Relaxed point defects in AgKTe (P4/nmm)

Each is one defect in a periodic cell, named by the atoms that it adds and removes. Nearby atoms may have rearranged, and its site needn't be the most stable one. Unless it was free, the lattice is the bulk crystal's, which may come from another functional.

One Te vacancy (Ag16K16Te15, charge +2), relaxed in r2SCAN:
47
Lattice="0 9.6144 -7.9369 9.6144 0 -7.9369 -9.6144 0 -7.9369" pbc="T T T"
K -1.248 8.363 -21.349
K 1.209 6.103 -18.592
Te -1.178 8.44 -17.654
Te 3.572 8.446 -17.632
Te -1.201 3.603 -17.422
Te -6.013 8.414 -17.421
Ag 1.187 4.17 -16.079
Ag -1.149 6.203 -15.861
Ag 3.542 6.196 -15.856
Ag 1.18 8.344 -15.857
Ag -3.416 8.46 -15.866
Ag 5.825 8.476 -15.862
Te 6.013 6.007 -14.254
Te -3.604 6.007 -14.242
Te 1.199 6.057 -14.059
K -1.251 3.655 -13.394
K 3.654 3.652 -13.412
K -5.958 8.361 -13.392
K -6.028 3.584 -13.116
K -1.181 8.434 -13.116
K 3.586 8.433 -13.132
K -3.514 1.208 -10.656
K 5.916 1.195 -10.653
K 1.196 5.917 -10.652
K -3.606 6.009 -10.512
K 6.01 6.009 -10.54
K 1.203 1.202 -10.35
Te -1.17 3.573 -9.702
Te 3.579 3.581 -9.718
Te -6.02 3.594 -9.463
Te -1.189 8.425 -9.463
Ag -5.446 1.186 -8.14
Ag 7.851 1.218 -8.141
Ag 1.216 7.849 -8.141
Ag -1.268 1.192 -7.919
Ag 3.675 1.225 -7.918
Ag -3.419 3.534 -7.924
Ag 5.818 3.555 -7.929
Ag 1.214 3.671 -7.922
Ag -1.13 5.821 -7.922
Ag 3.559 5.818 -7.927
Te 1.204 1.2 -6.329
Te -3.556 1.195 -6.123
Te 5.963 1.205 -6.123
Te 1.209 5.959 -6.124
K -1.18 3.584 -5.192
K 1.202 1.203 -2.493

One K vacancy (Ag16K15Te16, charge -1), relaxed in r2SCAN:
47
Lattice="0 9.6144 -7.9369 9.6144 0 -7.9369 -9.6144 0 -7.9369" pbc="T T T"
K -1.094 8.523 -21.051
K 1.2 6.086 -18.481
Te -1.202 3.597 -17.704
Te -6.01 8.417 -17.694
Te -1.269 8.349 -17.412
Te 3.668 8.346 -17.417
Ag 1.197 8.74 -16.053
Ag 1.19 3.728 -15.931
Ag -3.394 3.606 -15.823
Ag -1.203 5.798 -15.824
Ag 3.62 5.795 -15.823
Ag -6.007 6.223 -15.816
Ag -3.809 8.409 -15.822
Ag 6.208 8.391 -15.827
Te 1.199 1.2 -14.452
Te 1.2 5.997 -14.165
Te -3.602 6.005 -14.136
Te 6.008 6.003 -14.12
K -6.005 3.612 -13.384
K -1.209 8.396 -13.371
K 3.611 8.399 -13.381
K -1.092 3.494 -13.1
K 3.493 3.495 -13.104
K -6.118 8.524 -13.106
K -3.604 6.004 -10.552
K -3.528 1.202 -10.546
K 5.927 1.199 -10.542
K 1.201 5.929 -10.539
K 6.004 6.009 -10.538
Te -6.014 3.599 -9.765
Te -1.202 8.418 -9.755
Te -1.272 3.669 -9.474
Te 3.668 3.668 -9.465
Ag -0.899 1.196 -8.094
Ag 3.294 1.196 -8.101
Ag 1.2 3.255 -8.127
Ag -5.881 1.206 -7.99
Ag 8.287 1.212 -7.992
Ag 1.204 8.284 -7.994
Ag -3.824 3.613 -7.887
Ag -1.21 6.219 -7.884
Te -3.614 1.198 -6.236
Te 6.022 1.2 -6.24
Te 1.203 6.022 -6.234
Te 1.201 1.194 -6.066
K -1.207 3.613 -5.45
K 1.2 1.199 -2.538

One Ag vacancy (Ag15K16Te16, charge -1), relaxed in r2SCAN:
47
Lattice="0 9.6144 -7.9369 9.6144 0 -7.9369 -9.6144 0 -7.9369" pbc="T T T"
K -1.24 8.421 -21.172
K 1.214 6.052 -18.516
Te 3.603 8.515 -17.704
Te -1.258 3.604 -17.57
Te -1.148 8.42 -17.57
Te -6.008 8.256 -17.415
Ag 1.088 3.71 -15.876
Ag -1.194 6.015 -15.875
Ag 3.617 6.293 -15.878
Ag -3.495 8.297 -15.879
Ag 1.306 8.526 -15.874
Ag 5.896 8.519 -15.874
Te 1.043 1.199 -14.342
Te -3.605 5.954 -14.185
Te 1.214 6.062 -14.186
Te 6.009 6.058 -14.186
K 3.605 3.46 -13.635
K -6.008 8.555 -13.633
K -1.243 3.595 -13.232
K -1.158 8.421 -13.231
K -6.009 3.626 -13.056
K 3.607 8.389 -13.058
K 1.181 1.203 -10.758
K 6.029 1.202 -10.757
K 1.212 5.969 -10.583
K 5.999 5.966 -10.582
K -3.614 6.051 -10.579
K -3.747 1.201 -10.183
Te 3.605 3.505 -9.772
Te -1.15 3.602 -9.628
Te -1.258 8.423 -9.626
Te -6.011 3.765 -9.473
Ag -0.912 1.204 -7.932
Ag 3.608 1.211 -7.934
Ag 8.127 1.21 -7.932
Ag 1.308 3.491 -7.939
Ag 5.894 3.486 -7.939
Ag -3.502 3.707 -7.939
Ag 3.611 5.732 -7.944
Ag -1.191 6.015 -7.938
Ag 1.097 8.303 -7.939
Te -3.441 1.197 -6.406
Te 1.213 5.953 -6.246
Te 1.307 1.201 -6.099
Te 5.907 1.198 -6.101
K -1.16 3.595 -5.297
K 1.343 1.204 -2.246

One interstitial Te atom (Ag16K16Te17, charge -2), loosely relaxed in r2SCAN:
49
Lattice="0 9.6144 -7.9369 9.6144 0 -7.9369 -9.6144 0 -7.9369" pbc="T T T"
K -0.987 8.561 -21.372
K 1.035 6.17 -18.675
Te -1.298 3.748 -17.817
Te -5.967 8.527 -17.724
Te -1.097 8.486 -17.734
Te 3.611 8.344 -17.165
Ag 1.08 4.037 -16.057
Ag -1.003 6.14 -16.001
Ag -5.937 6.146 -15.935
Ag 1.062 8.479 -15.85
Ag 3.422 5.859 -15.805
Ag 6.141 8.536 -15.836
Ag -7.441 8.523 -15.113
Ag -4.505 8.508 -15.039
Te 0.848 1.531 -14.773
Te -3.444 5.933 -14.42
Te 6.034 6.018 -14.184
Te 1.146 6.087 -14.024
K -5.983 3.529 -13.452
K 3.644 8.414 -13.331
K -1.348 8.502 -13.348
K 3.411 3.499 -13.155
K -1.221 3.661 -13.238
Te 3.555 0.009 -12.844
K -5.875 6.61 -12.273
K 1.318 1.175 -10.773
K 5.91 1.175 -10.848
K 6.036 6.194 -10.516
K 1.22 6.201 -10.408
K -3.518 1.275 -10.342
K -3.473 5.996 -10.349
Te -6.124 3.782 -9.94
Te -1.026 3.721 -9.778
Te -1.322 8.464 -9.791
Te 3.653 3.682 -9.62
Ag 8.019 1.247 -8.182
Ag -0.767 1.253 -8.15
Ag 1.255 3.349 -8.056
Ag 6.077 3.383 -8.078
Ag 3.632 1.29 -7.976
Ag -1.265 6.135 -8.001
Ag -4.206 3.731 -7.853
Ag -5.96 1.271 -7.779
Te -3.172 1.432 -6.733
Te 1.174 5.946 -6.46
Te 1.273 1.199 -6.099
Te 6 1.231 -6.1
K -1.143 3.683 -5.46
K 1.138 1.205 -2.436

One interstitial Te atom (Ag16K16Te17, charge -1, atomic moments summing to 0.7 μB), relaxed in r2SCAN:
49
Lattice="0 9.6144 -7.9369 9.6144 0 -7.9369 -9.6144 0 -7.9369" pbc="T T T"
K -1.105 8.529 -21.399
K 1.004 6.088 -18.634
Te -1.106 8.465 -17.784
Te -1.253 3.734 -17.734
Te -6.035 8.511 -17.727
Te 3.522 8.344 -17.232
Ag 1.145 3.993 -15.998
Ag -6.027 6.14 -15.922
Ag -0.996 6.171 -15.947
Ag 6.041 8.517 -15.854
Ag 3.495 5.846 -15.821
Ag 1.01 8.415 -15.82
Ag -4.486 8.511 -15.325
Ag -7.368 8.561 -14.822
Te 0.998 1.5 -14.573
Te -3.475 5.948 -14.425
Te 5.978 6.065 -14.116
Te 1.164 6.072 -14.023
K -6.044 3.514 -13.489
K 3.593 8.432 -13.303
K -1.458 8.543 -13.274
K 3.616 3.511 -13.223
K -1.228 3.669 -13.219
Te -5.508 9.557 -12.768
K -5.975 6.525 -12.291
K 1.391 1.116 -10.938
K 6.023 1.287 -10.566
K -3.437 6.162 -10.561
K -3.546 1.226 -10.462
K 6.014 6.168 -10.461
K 1.161 6.161 -10.385
Te -6.069 3.762 -9.913
Te -1.162 3.693 -9.701
Te 3.614 3.677 -9.599
Te -1.289 8.497 -9.641
Ag -0.805 1.141 -8.204
Ag -6.063 1.327 -8.072
Ag 1.21 3.232 -8.141
Ag -3.826 3.948 -8.082
Ag 3.552 1.252 -7.983
Ag 8.153 1.321 -8.022
Ag 6.096 3.462 -8.001
Ag -1.357 6.118 -7.979
Te -3.315 1.478 -6.838
Te 1.12 5.987 -6.453
Te 5.956 1.239 -6.151
Te 1.172 1.19 -6.107
K -1.19 3.674 -5.438
K 1.094 1.218 -2.474

One interstitial K atom (Ag16K17Te16, charge +1), relaxed in r2SCAN:
49
Lattice="0 9.6144 -7.9369 9.6144 0 -7.9369 -9.6144 0 -7.9369" pbc="T T T"
K -1.193 8.382 -21.236
K 1.246 5.956 -18.587
Te -6.021 8.329 -17.766
Te -1.189 3.521 -17.707
Te -1.18 8.35 -17.626
Te 3.596 8.374 -17.534
Ag 1.063 3.572 -15.957
Ag -3.675 8.387 -15.953
Ag -1.085 5.868 -15.935
Ag 3.672 5.962 -15.902
Ag 1.137 8.444 -15.95
Ag 6.034 8.369 -15.939
Te -3.607 5.935 -14.388
Te 1.153 1.114 -14.315
Te 1.196 5.967 -14.234
Te 5.999 5.981 -14.135
K 3.585 3.267 -13.63
K 3.597 8.612 -13.513
K -6.008 3.601 -13.28
K -1.211 3.552 -13.252
K -6.011 8.313 -13.275
K -1.227 8.353 -13.331
K 3.549 5.874 -11.989
K 1.196 1.141 -10.686
K 5.997 1.126 -10.708
K -3.648 5.964 -10.697
K -3.597 1.161 -10.593
K 6.244 5.95 -10.402
K 0.895 5.954 -10.406
Te 3.615 3.533 -9.742
Te -1.248 8.392 -9.668
Te -6.03 3.526 -9.582
Te -1.235 3.53 -9.644
Ag 3.544 5.984 -8.058
Ag -6.019 0.922 -8.032
Ag -1.119 1.096 -8.016
Ag 8.325 1.218 -8.011
Ag 3.609 1.261 -8.015
Ag 6.074 3.44 -8.013
Ag 1.256 3.486 -8.009
Ag -3.587 3.692 -8.03
Ag -1.393 5.994 -7.986
Ag 1.272 8.369 -8.006
Te -3.585 1.122 -6.39
Te 1.164 5.951 -6.41
Te 1.195 1.189 -6.282
Te 6.012 1.175 -6.277
K -1.208 3.541 -5.425
K 1.184 1.145 -2.683

One interstitial Ag atom (Ag17K16Te16, charge +1), relaxed in r2SCAN:
49
Lattice="0 9.6144 -7.9369 9.6144 0 -7.9369 -9.6144 0 -7.9369" pbc="T T T"
K -1.134 8.48 -21.225
K 1.194 6.009 -18.455
Te -1.202 8.418 -17.65
Te 3.605 8.382 -17.381
Ag -1.304 1.357 -15.881
Ag -3.381 3.61 -15.851
Ag 3.663 5.793 -15.868
Ag -1.308 6.139 -15.866
Ag -8.265 8.306 -15.884
Ag -3.485 8.295 -15.873
Ag 2.921 2.91 -15.815
Ag -5.994 6.254 -15.848
Ag 1.049 8.457 -15.843
Ag 6.128 8.483 -15.845
Ag 0.321 3.794 -15.693
Te 1.299 1.295 -14.269
Te -3.583 6.028 -14.157
Te 1.219 5.969 -14.224
Te 6.042 6.04 -14.21
K -5.99 3.626 -13.52
K 3.611 8.41 -13.421
K -1.16 8.458 -13.146
K -1.326 3.618 -12.943
K 3.722 3.723 -12.892
K -5.994 8.284 -12.938
K 5.945 1.164 -10.557
K 1.161 5.947 -10.558
K 6.015 6.016 -10.635
K -3.611 1.196 -10.517
K 1.249 1.251 -10.47
K -3.428 6.189 -10.519
Te -5.767 3.856 -10.162
Te 8.307 3.6 -9.904
Te 3.593 8.31 -9.913
Te -1.088 8.531 -9.56
Te -1.239 3.611 -9.45
Te 3.651 3.66 -9.424
Ag -1.152 1.061 -7.907
Ag 3.652 1.187 -7.918
Ag 1.175 3.648 -7.92
Ag -3.82 3.661 -7.934
Ag -1.126 6.131 -7.907
Ag -5.825 0.31 -7.755
Te -3.648 1.214 -6.292
Te 1.202 1.202 -6.229
Te 6.06 1.236 -6.191
Te 1.238 6.058 -6.191
K -1.207 3.61 -5.478
K 1.301 1.306 -2.617

Te in place of one K atom (Ag16K15Te17, charge +1), loosely relaxed in r2SCAN:
48
Lattice="0 9.6144 -7.9369 9.6144 0 -7.9369 -9.6144 0 -7.9369" pbc="T T T"
K -1.099 8.483 -21.041
K 1.209 6.032 -18.479
Te -1.219 3.537 -17.724
Te -6.042 8.391 -17.658
Te -1.246 8.318 -17.497
Te 3.661 8.319 -17.517
Ag 1.215 8.773 -16.122
Ag 1.168 3.623 -15.937
Ag -1.175 5.833 -15.916
Ag 3.606 5.862 -15.917
Ag -3.718 8.412 -15.889
Ag 6.085 8.369 -15.877
Ag -6.096 6.267 -15.816
Ag -3.166 3.508 -15.729
Te 1.21 1.178 -14.364
Te -3.648 5.928 -14.293
Te 1.207 5.998 -14.302
Te 6.048 5.924 -14.242
K -1.201 8.323 -13.359
K -5.955 3.549 -13.31
K 3.609 8.318 -13.334
K 3.489 3.582 -13.151
K -1.077 3.575 -13.14
K -6.094 8.474 -13.14
K 1.187 6.062 -10.653
K -3.574 1.113 -10.572
K 5.98 1.113 -10.591
Te 1.214 2.478 -10.596
K -3.602 5.973 -10.602
K 6.002 5.991 -10.547
Te -6 3.532 -9.759
Te -1.194 8.393 -9.74
Te 3.659 3.549 -9.388
Te -1.237 3.553 -9.393
Ag -5.962 1.166 -7.973
Ag 8.401 1.181 -7.977
Ag 1.171 8.341 -7.974
Ag -1.136 0.973 -7.889
Ag 3.609 0.961 -7.863
Ag 1.222 3.614 -7.858
Ag -1.177 6.309 -7.859
Ag -4.045 3.531 -7.78
Te -3.632 1.149 -6.253
Te 6.068 1.139 -6.239
Te 1.224 1.212 -6.202
Te 1.194 5.98 -6.247
K -1.235 3.549 -5.391
K 1.203 1.153 -2.658

Te in place of one K atom (Ag16K15Te17, charge +3), relaxed in r2SCAN:
48
Lattice="0 9.6144 -7.9369 9.6144 0 -7.9369 -9.6144 0 -7.9369" pbc="T T T"
K -1.136 8.495 -21.2
K 1.239 6.011 -18.525
Te -1.251 3.644 -17.56
Te -5.991 8.381 -17.574
Te -1.134 8.524 -17.557
Te 3.505 8.505 -17.541
Ag 1.168 3.695 -15.927
Ag -1.063 6.014 -15.908
Ag 3.676 6.066 -15.891
Ag 5.956 8.339 -15.894
Ag -3.636 8.568 -15.908
Ag 1.177 8.433 -15.789
Te 1.203 1.191 -14.458
Te -3.605 6.013 -14.477
Te 1.24 6.045 -14.244
Te 6.036 5.974 -14.228
K 3.518 3.539 -13.272
K -1.155 3.55 -13.29
K -6.071 8.459 -13.254
K -5.932 3.654 -13.168
K -1.256 8.331 -13.177
K 3.647 8.372 -13.201
K -3.626 1.225 -10.653
K -3.623 6.015 -10.672
K 5.999 1.164 -10.584
K 1.174 6.018 -10.649
K 6 6.014 -10.507
Te 1.038 1.326 -9.735
Te -1.124 3.517 -9.577
Te 3.488 3.531 -9.641
Te -5.97 3.635 -9.601
Te -1.24 8.368 -9.614
Ag -5.883 1.174 -7.985
Ag 8.318 1.222 -7.985
Ag 5.963 3.476 -7.984
Ag 3.461 6.006 -7.974
Ag 1.211 8.28 -7.987
Ag 3.576 1.236 -7.86
Ag -3.65 3.572 -7.91
Ag -1.178 6.065 -7.901
Ag -1.255 1.126 -7.777
Ag 1.294 3.616 -7.779
Te 5.968 1.165 -6.315
Te -3.579 1.209 -6.232
Te 1.196 5.969 -6.242
Te 1.188 1.202 -6.056
K -1.232 3.635 -5.222
K 1.197 1.199 -2.486

Te in place of one K atom (Ag16K15Te17, charge -1), relaxed in r2SCAN:
48
Lattice="0 9.6144 -7.9369 9.6144 0 -7.9369 -9.6144 0 -7.9369" pbc="T T T"
K -1.108 8.538 -20.914
K 1.206 6.149 -18.391
Te -1.196 3.574 -17.669
Te -6.025 8.427 -17.671
Te -1.34 8.275 -17.278
Te 3.744 8.275 -17.269
Ag 1.199 9.34 -16.768
Ag 1.189 3.808 -15.945
Ag -3.35 3.629 -15.742
Ag -1.166 5.765 -15.745
Ag 3.565 5.759 -15.745
Ag -6.054 6.241 -15.737
Ag -3.883 8.37 -15.738
Ag 6.306 8.39 -15.733
Te 1.202 1.187 -14.679
Te 1.2 5.87 -14.051
Te -3.606 6.006 -14.051
Te 6.017 6.009 -14.071
K -6.084 3.655 -13.407
K -1.124 8.349 -13.415
K 3.531 8.347 -13.418
K -1.136 3.496 -12.99
K 3.554 3.51 -13.011
K -6.084 8.526 -12.978
Te 1.228 1.249 -11.846
K -3.478 1.2 -10.528
K 5.879 1.194 -10.534
K 1.202 5.836 -10.49
K -3.6 6.008 -10.5
K 6.009 6.004 -10.514
Te -6.023 3.569 -9.729
Te -1.176 8.439 -9.733
Te -1.325 3.734 -9.335
Te 3.733 3.733 -9.335
Ag 1.204 2.74 -8.647
Ag -5.75 1.185 -7.996
Ag 8.148 1.213 -7.995
Ag 1.217 8.166 -8.016
Ag -1.151 1.187 -7.934
Ag 3.555 1.186 -7.931
Ag -3.867 3.623 -7.818
Ag -1.144 6.257 -7.8
Te -3.588 1.193 -6.165
Te 5.994 1.198 -6.155
Te 1.201 1.192 -6.134
Te 1.205 6.135 -6.083
K -1.127 3.657 -5.474
K 1.205 1.199 -2.651

Te in place of one K atom (Ag16K15Te17, charge +2, atomic moments summing to 0.7 μB), loosely relaxed in r2SCAN:
48
Lattice="0 9.6144 -7.9369 9.6144 0 -7.9369 -9.6144 0 -7.9369" pbc="T T T"
K -1.125 8.508 -21.197
K 1.237 6.026 -18.514
Te -1.261 3.653 -17.582
Te -5.981 8.375 -17.583
Te -1.131 8.522 -17.577
Te 3.512 8.501 -17.555
Ag 1.152 3.702 -15.929
Ag -1.067 5.996 -15.89
Ag 3.667 6.069 -15.883
Ag 5.955 8.341 -15.883
Ag -3.633 8.562 -15.896
Ag 1.188 8.479 -15.777
Te 1.211 1.184 -14.474
Te -3.605 6.008 -14.453
Te 1.235 6.037 -14.224
Te 6.045 5.965 -14.215
K -1.137 3.53 -13.288
K 3.51 3.525 -13.274
K -6.083 8.472 -13.254
K -5.941 3.636 -13.176
K -1.238 8.338 -13.185
K 3.644 8.372 -13.206
K -3.635 6.029 -10.672
K -3.62 1.218 -10.646
K 5.985 1.166 -10.573
K 1.182 6.016 -10.642
K 5.996 6.014 -10.495
Te 0.974 1.378 -9.932
Te 3.486 3.529 -9.663
Te -1.132 3.526 -9.583
Te -5.97 3.64 -9.617
Te -1.244 8.366 -9.633
Ag -5.862 1.181 -7.985
Ag 8.313 1.233 -7.989
Ag 5.985 3.47 -7.964
Ag 3.463 6.007 -7.966
Ag 1.207 8.26 -7.988
Ag -3.671 3.556 -7.899
Ag -1.163 6.094 -7.889
Ag -1.201 1.117 -7.758
Ag 3.521 1.234 -7.846
Ag 1.303 3.578 -7.766
Te 5.973 1.167 -6.295
Te -3.568 1.202 -6.212
Te 1.2 5.966 -6.22
Te 1.193 1.198 -6.02
K -1.224 3.626 -5.233
K 1.202 1.196 -2.47

Te in place of one K atom (Ag16K15Te17, charge -2, atomic moments summing to 0.7 μB), relaxed in r2SCAN:
48
Lattice="0 9.6144 -7.9369 9.6144 0 -7.9369 -9.6144 0 -7.9369" pbc="T T T"
K -1.029 8.623 -20.885
K 1.207 6.171 -18.38
Te -1.207 3.592 -17.739
Te -6.004 8.409 -17.745
Te -1.373 8.238 -17.225
Te 3.779 8.235 -17.214
Ag 1.204 9.372 -16.937
Ag 1.19 3.797 -15.981
Ag -3.285 3.634 -15.725
Ag -1.16 5.722 -15.733
Ag 3.566 5.713 -15.734
Ag -6.062 6.287 -15.724
Ag -3.938 8.371 -15.722
Ag 6.348 8.379 -15.722
Te 1.202 1.188 -14.795
Te 1.203 5.842 -14.037
Te -3.605 6.007 -14.027
Te 6.013 6.008 -14.034
Te -8.411 6.176 -14.012
K -6.089 3.664 -13.434
K -1.116 8.345 -13.437
K 3.523 8.343 -13.439
K -1.06 3.423 -12.969
K 3.477 3.431 -12.983
K -6.17 8.613 -12.941
Te 1.222 1.275 -11.507
K -3.447 1.199 -10.516
K 5.847 1.195 -10.52
K 1.201 5.801 -10.468
K -3.603 6.005 -10.521
K 6.01 6.005 -10.518
Te -6.007 3.585 -9.799
Te -1.199 8.415 -9.801
Te -1.368 3.77 -9.267
Te 3.777 3.769 -9.269
Ag 1.204 2.66 -8.866
Ag 1.217 8.193 -8.057
Ag -5.771 1.185 -8.025
Ag 8.174 1.204 -8.026
Ag -1.105 1.18 -7.911
Ag 3.513 1.183 -7.908
Ag -3.925 3.634 -7.797
Ag -1.141 6.298 -7.788
Te -3.605 1.193 -6.167
Te 6.014 1.195 -6.158
Te 1.203 1.203 -6.118
K -1.119 3.664 -5.503
K 1.202 1.197 -2.609

Te in place of one Ag atom (Ag15K16Te17, charge +3), loosely relaxed in r2SCAN:
48
Lattice="0 9.6144 -7.9369 9.6144 0 -7.9369 -9.6144 0 -7.9369" pbc="T T T"
K -1.229 8.364 -21.174
K 1.173 6.051 -18.517
Te 3.622 8.489 -17.701
Te -1.311 3.599 -17.573
Te -1.099 8.425 -17.576
Te -6.011 8.197 -17.275
Ag 0.893 3.913 -15.877
Ag -1.209 6.016 -15.876
Ag -3.309 8.109 -15.879
Ag 5.887 8.536 -15.875
Ag 1.368 8.585 -15.88
Ag 3.599 6.468 -15.768
Te 0.996 1.205 -14.482
Te -3.617 5.903 -14.177
Te 1.211 6.121 -14.181
Te 5.991 6.106 -14.182
K -5.995 8.279 -13.35
K 3.594 3.747 -13.35
K -1.24 3.636 -13.234
K -1.168 8.386 -13.227
K -6 3.573 -12.991
K 3.599 8.446 -12.996
K 1.234 1.194 -10.821
K 5.979 1.209 -10.819
K -3.559 6.04 -10.579
K 1.159 5.979 -10.595
K 6.036 5.972 -10.591
K -3.47 1.188 -10.469
Te 3.584 3.534 -9.762
Te -1.106 3.583 -9.652
Te -1.299 8.433 -9.634
Te -6.014 3.818 -9.335
Ag -0.754 1.199 -8.042
Ag 7.961 1.213 -8.046
Te -6.012 1.204 -7.942
Ag 3.611 1.209 -7.938
Ag 5.834 3.437 -7.94
Ag 1.313 3.491 -7.939
Ag -3.306 3.891 -7.937
Ag -1.186 5.989 -7.939
Ag 0.914 8.105 -7.946
Ag 3.611 5.559 -7.832
Te -3.397 1.202 -6.537
Te 1.225 5.911 -6.227
Te 1.275 1.219 -6.118
Te 5.937 1.186 -6.113
K -1.171 3.646 -5.286
K 1.057 1.213 -2.535

Te in place of one Ag atom (Ag15K16Te17, charge +1), relaxed in r2SCAN:
48
Lattice="0 9.6144 -7.9369 9.6144 0 -7.9369 -9.6144 0 -7.9369" pbc="T T T"
K -1.262 8.338 -21.215
K 1.132 6.082 -18.549
Te 3.603 8.469 -17.77
Te -1.202 3.582 -17.572
Te -1.166 8.425 -17.591
Te -6.003 8.177 -17.515
Ag 1.1 3.734 -15.898
Ag -1.284 6.047 -15.897
Ag 3.6 6.352 -15.877
Ag -3.54 8.165 -15.937
Ag 1.337 8.537 -15.929
Ag 5.861 8.53 -15.925
Te 0.988 1.099 -14.352
Te 6.009 6.041 -14.269
Te 1.192 6.054 -14.266
Te -3.593 5.917 -14.152
K -6.008 8.364 -13.493
K -6.007 3.557 -13.252
K -1.228 3.581 -13.248
K -1.149 8.343 -13.221
K 3.602 8.385 -13.087
K 3.594 4.077 -12.906
K 1.211 1.209 -10.764
K 6.002 1.209 -10.748
K 1.17 5.94 -10.578
K 6.038 5.937 -10.58
K -3.528 6.084 -10.609
K -3.722 1.132 -10.347
Te -6.005 3.886 -9.719
Te -1.197 3.562 -9.641
Te -1.239 8.418 -9.613
Te 3.602 3.464 -9.53
Ag -0.794 1.166 -8.047
Ag 8.019 1.196 -8.042
Ag -3.49 3.715 -7.952
Ag -1.116 5.997 -7.96
Ag 1.172 8.154 -8
Ag 3.567 1.043 -7.913
Ag 1.181 3.492 -7.916
Ag 6.021 3.499 -7.921
Ag 3.598 5.829 -7.922
Te -6.001 1.967 -7.46
Te -3.384 1.096 -6.406
Te 1.19 5.912 -6.209
Te 1.241 1.152 -6.104
Te 5.956 1.151 -6.123
K -1.18 3.576 -5.292
K 1.317 1.132 -2.392

Te in place of one Ag atom (Ag15K16Te17, charge +2, atomic moments summing to 0.7 μB), loosely relaxed in r2SCAN:
48
Lattice="0 9.6144 -7.9369 9.6144 0 -7.9369 -9.6144 0 -7.9369" pbc="T T T"
K -1.245 8.34 -21.161
K 1.21 6.057 -18.529
Te 3.641 8.478 -17.679
Te -1.102 8.408 -17.588
Te -1.281 3.6 -17.52
Te -5.945 8.223 -17.351
Ag 0.99 3.826 -15.883
Ag -1.185 6.069 -15.864
Ag 1.313 8.453 -15.899
Ag 3.617 6.404 -15.783
Ag -3.342 8.352 -15.816
Ag 5.895 8.542 -15.842
Te -3.619 5.962 -14.206
Te 1.243 6.065 -14.169
Te 6.018 6.071 -14.229
Te 0.885 1.209 -14.142
K 3.664 3.539 -13.461
K -5.948 8.494 -13.467
K -1.272 3.693 -13.203
K -1.152 8.392 -13.223
K -5.999 3.592 -13.063
K 3.612 8.427 -13.066
K 6.03 1.194 -10.744
K 1.238 1.194 -10.6
K 1.228 5.954 -10.612
K 6.062 5.964 -10.572
K -3.531 6.06 -10.553
K -3.558 1.198 -10.343
Te 3.628 3.526 -9.73
Te -1.089 3.611 -9.659
Te -1.244 8.412 -9.527
Te -5.942 3.819 -9.416
Te -6.734 1.216 -8.325
Ag 3.741 1.188 -7.958
Ag 1.292 3.585 -7.961
Ag 1.083 8.159 -7.984
Ag -0.988 1.201 -7.931
Ag 8.078 1.211 -7.948
Ag 5.895 3.474 -7.907
Ag -3.316 3.665 -7.867
Ag 3.627 5.62 -7.853
Ag -1.15 5.926 -7.923
Te -3.346 1.205 -6.315
Te 1.352 1.206 -6.308
Te 1.252 5.965 -6.237
Te 5.931 1.197 -6.091
K -1.132 3.63 -5.272
K 0.796 1.198 -2.933

K in place of one Te atom (Ag16K17Te15, charge +1), relaxed in r2SCAN:
48
Lattice="0 9.6144 -7.9369 9.6144 0 -7.9369 -9.6144 0 -7.9369" pbc="T T T"
K -1.382 8.24 -21.228
K 1.208 5.919 -18.543
Te -1.174 8.448 -17.658
Te -1.192 3.603 -17.551
Te -6.014 8.425 -17.552
Te 3.58 8.446 -17.648
Ag -1.118 6.092 -15.958
Ag -3.526 8.494 -15.955
Ag 3.511 6.096 -15.934
Ag 1.198 8.1 -15.904
Ag 5.931 8.507 -15.939
Ag -0.776 1.199 -15.847
Ag 1.201 3.174 -15.834
Ag -8.416 8.83 -15.845
Te -3.603 6.005 -14.38
Te 6.007 6.004 -14.37
Te 1.198 5.847 -14.187
K -6.009 3.607 -13.289
K -1.365 3.775 -13.29
K 3.759 3.761 -13.302
K -5.823 8.237 -13.285
K -1.199 8.417 -13.284
K 3.597 8.424 -13.286
K 1.188 1.152 -13.059
K -3.698 1.212 -10.609
K 6.109 1.205 -10.62
K 1.201 6.111 -10.626
K -3.606 6.007 -10.502
K 6.012 6.007 -10.543
K 1.206 1.213 -9.821
Te -1.173 3.585 -9.707
Te 3.582 3.588 -9.711
Te -6.005 3.613 -9.592
Te -1.206 8.413 -9.6
Ag -1.52 1.202 -7.963
Ag 3.939 1.207 -7.969
Ag -3.528 3.506 -8.001
Ag 5.944 3.511 -8.022
Ag 1.206 3.949 -7.971
Ag -1.098 5.943 -8.001
Ag 3.513 5.948 -8.021
Ag -6.441 1.201 -7.906
Te 1.205 1.207 -6.462
Te -3.769 1.198 -6.249
Te 6.178 1.205 -6.241
Te 1.206 6.191 -6.235
K -1.192 3.6 -5.351
K 1.203 1.208 -2.814

K in place of one Te atom (Ag16K17Te15, charge +3), relaxed in r2SCAN:
48
Lattice="0 9.6144 -7.9369 9.6144 0 -7.9369 -9.6144 0 -7.9369" pbc="T T T"
K -1.341 8.273 -21.214
K 1.207 6.141 -18.581
Te -1.185 8.433 -17.601
Te 3.586 8.434 -17.583
Te -1.151 3.555 -17.408
Te -6.063 8.467 -17.405
Ag 1.184 4.327 -16.07
Ag -1.144 6.184 -15.845
Ag 3.521 6.168 -15.847
Ag 1.194 8.271 -15.828
Ag -3.437 8.468 -15.849
Ag 5.855 8.502 -15.85
K 1.201 1.205 -15.381
Te -3.604 6.01 -14.267
Te 6.011 6.011 -14.3
Te 1.199 6.053 -13.974
K -1.339 3.747 -13.252
K 3.748 3.748 -13.278
K -5.868 8.275 -13.251
K -6.018 3.599 -13.127
K -1.193 8.423 -13.127
K 3.601 8.419 -13.142
K -3.475 1.209 -10.642
K 5.881 1.2 -10.642
K 1.199 5.882 -10.639
K 6.011 6.01 -10.479
K -3.604 6.011 -10.425
K 1.203 1.202 -10.228
Te 3.588 3.59 -9.663
Te -1.181 3.587 -9.647
Te -6.077 3.538 -9.455
Te -1.13 8.484 -9.452
Ag -5.29 1.186 -8.132
Ag 7.693 1.221 -8.132
Ag 1.22 7.694 -8.13
Ag -1.341 1.198 -7.889
Ag 3.75 1.211 -7.889
Ag -3.447 3.52 -7.912
Ag 5.839 3.552 -7.911
Ag 1.208 3.747 -7.891
Ag 3.554 5.84 -7.909
Ag -1.114 5.853 -7.912
Te 1.204 1.202 -6.409
Te -3.564 1.198 -6.039
Te 5.972 1.208 -6.037
Te 1.208 5.971 -6.039
K -1.195 3.602 -5.204
K 1.203 1.203 -2.905
